Relaxed structures: La12Ag12BiSb11

A second Bi atom was put on Sb sites at different distances from the first, in Bi-doped LaAgSb. All runs used one cell of 36 atoms, in which the atoms and the lattice relaxed.

La12Ag12BiSb11 (P31m), relaxed in r2SCAN:
{"group": "P31m", "cell": {"a": 8.184, "c": 17.06}, "sites": [["Ag", "1a", 0, 0, 0.1609], ["Ag", "1a", 0, 0, 0.338], ["Ag", "2b", "1/3", "2/3", 0.1613], ["Ag", "2b", "1/3", "2/3", 0.3381], ["Ag", "3c", 0, 0.3361, 0.8394], ["Ag", "3c", 0, 0.341, 0.6631], ["Bi", "1a", 0, 0, 0.6114], ["La", "3c", 0, 0.6633, 0.4989], ["La", "3c", 0, 0.667, 0.2496], ["La", "3c", 0, 0.6673, 0.0002], ["La", "3c", 0, 0.6698, 0.7507], ["Sb", "1a", 0, 0, 0.8869], ["Sb", "2b", "1/3", "2/3", 0.6115], ["Sb", "2b", "1/3", "2/3", 0.8889], ["Sb", "3c", 0, 0.3331, 0.387], ["Sb", "3c", 0, 0.3338, 0.1122]]}

La12Ag12BiSb11 (P31m), relaxed in PBEsol:
{"group": "P31m", "cell": {"a": 8.101, "c": 16.544}, "sites": [["Ag", "1a", 0, 0, 0.158], ["Ag", "1a", 0, 0, 0.341], ["Ag", "2b", "1/3", "2/3", 0.1582], ["Ag", "2b", "1/3", "2/3", 0.3412], ["Ag", "3c", 0, 0.3349, 0.8424], ["Ag", "3c", 0, 0.3398, 0.6602], ["Bi", "1a", 0, 0, 0.6112], ["La", "3c", 0, 0.6626, 0.4988], ["La", "3c", 0, 0.6668, 0.2496], ["La", "3c", 0, 0.667, 0.0003], ["La", "3c", 0, 0.6687, 0.7507], ["Sb", "1a", 0, 0, 0.8866], ["Sb", "2b", "1/3", "2/3", 0.6127], ["Sb", "2b", "1/3", "2/3", 0.8879], ["Sb", "3c", 0, 0.3326, 0.3861], ["Sb", "3c", 0, 0.3336, 0.1132]]}

La6Ag6BiSb5 (P-62m), close pair, relaxed in r2SCAN:
{"group": "P-62m", "cell": {"a": 8.2, "c": 17.066}, "sites": [["Ag", "2e", 0, 0, 0.0881], ["Ag", "4h", "1/3", "2/3", 0.0881], ["Ag", "6i", 0, 0.3417, 0.4125], ["Bi", "2e", 0, 0, 0.3611], ["La", "3f", 0, 0.6668, 0], ["La", "3g", 0, 0.6711, 0.5], ["La", "6i", 0, 0.663, 0.2487], ["Sb", "4h", "1/3", "2/3", 0.361], ["Sb", "6i", 0, 0.3328, 0.1371]]}

La6Ag6BiSb5 (P-62m), close pair, relaxed in PBEsol:
{"group": "P-62m", "cell": {"a": 8.121, "c": 16.549}, "sites": [["Ag", "2e", 0, 0, 0.091], ["Ag", "4h", "1/3", "2/3", 0.091], ["Ag", "6i", 0, 0.34, 0.4098], ["Bi", "2e", 0, 0, 0.3604], ["La", "3f", 0, 0.6666, 0], ["La", "3g", 0, 0.6695, 0.5], ["La", "6i", 0, 0.6621, 0.2486], ["Sb", "4h", "1/3", "2/3", 0.3621], ["Sb", "6i", 0, 0.3324, 0.1361]]}

La6Ag6BiSb5 (P321), middle pair, relaxed in r2SCAN:
{"group": "P321", "cell": {"a": 8.202, "c": 17.061}, "sites": [["Ag", "2c", 0, 0, 0.0881], ["Ag", "2d", "1/3", "2/3", 0.0879], ["Ag", "2d", "1/3", "2/3", 0.9118], ["Ag", "6g", 0.005, 0.3317, 0.5875], ["Bi", "2d", "1/3", "2/3", 0.3601], ["La", "3e", 0, 0.6667, 0], ["La", "3f", 0, 0.6644, 0.5], ["La", "6g", 0.004, 0.6706, 0.7513], ["Sb", "2c", 0, 0, 0.361], ["Sb", "2d", "1/3", "2/3", 0.638], ["Sb", "6g", 0.0008, 0.334, 0.1371]]}

La6Ag6BiSb5 (P321), middle pair, relaxed in PBEsol:
{"group": "P321", "cell": {"a": 8.121, "c": 16.547}, "sites": [["Ag", "2c", 0, 0, 0.091], ["Ag", "2d", "1/3", "2/3", 0.0909], ["Ag", "2d", "1/3", "2/3", 0.9089], ["Ag", "6g", 0.005, 0.3324, 0.5903], ["Bi", "2d", "1/3", "2/3", 0.36], ["La", "3e", 0, 0.6667, 0], ["La", "3f", 0, 0.6652, 0.5], ["La", "6g", 0.0044, 0.6712, 0.7514], ["Sb", "2c", 0, 0, 0.3621], ["Sb", "2d", "1/3", "2/3", 0.6373], ["Sb", "6g", 0.0009, 0.3343, 0.1361]]}

La6Ag6BiSb5 (Cmc21), far pair, relaxed in r2SCAN:
{"group": "Cmc2_1", "cell": {"a": 14.205, "b": 8.201, "c": 17.064}, "sites": [["Ag", "4a", 0, 0.3266, 0.3371], ["Ag", "4a", 0, 0.3315, 0.1615], ["Ag", "8b", 0.1676, 0.1658, 0.6613], ["Ag", "8b", 0.17, 0.1633, 0.837], ["Bi", "4a", 0, 0.3332, 0.8891], ["La", "4a", 0, 0.0023, 0.7497], ["La", "4a", 0, 0.004, 0.5009], ["La", "8b", 0.1655, 0.4989, 0.7497], ["La", "8b", 0.1685, 0.498, 0.5009], ["Sb", "4a", 0, 0.334, 0.6132], ["Sb", "8b", 0.1663, 0.167, 0.1121], ["Sb", "8b", 0.1667, 0.1666, 0.3882]]}

La6Ag6BiSb5 (Cmc21), far pair, relaxed in PBEsol:
{"group": "Cmc2_1", "cell": {"a": 14.066, "b": 8.121, "c": 16.548}, "sites": [["Ag", "4a", 0, 0.3275, 0.3398], ["Ag", "4a", 0, 0.3325, 0.1586], ["Ag", "8b", 0.1671, 0.1662, 0.6585], ["Ag", "8b", 0.1696, 0.1638, 0.8397], ["Bi", "4a", 0, 0.3333, 0.8893], ["La", "4a", 0, 0.0015, 0.7497], ["La", "4a", 0, 0.0044, 0.5009], ["La", "8b", 0.166, 0.4993, 0.7497], ["La", "8b", 0.169, 0.4978, 0.5009], ["Sb", "4a", 0, 0.3343, 0.6136], ["Sb", "8b", 0.1662, 0.1671, 0.1131], ["Sb", "8b", "1/6", 0.1667, 0.3871]]}
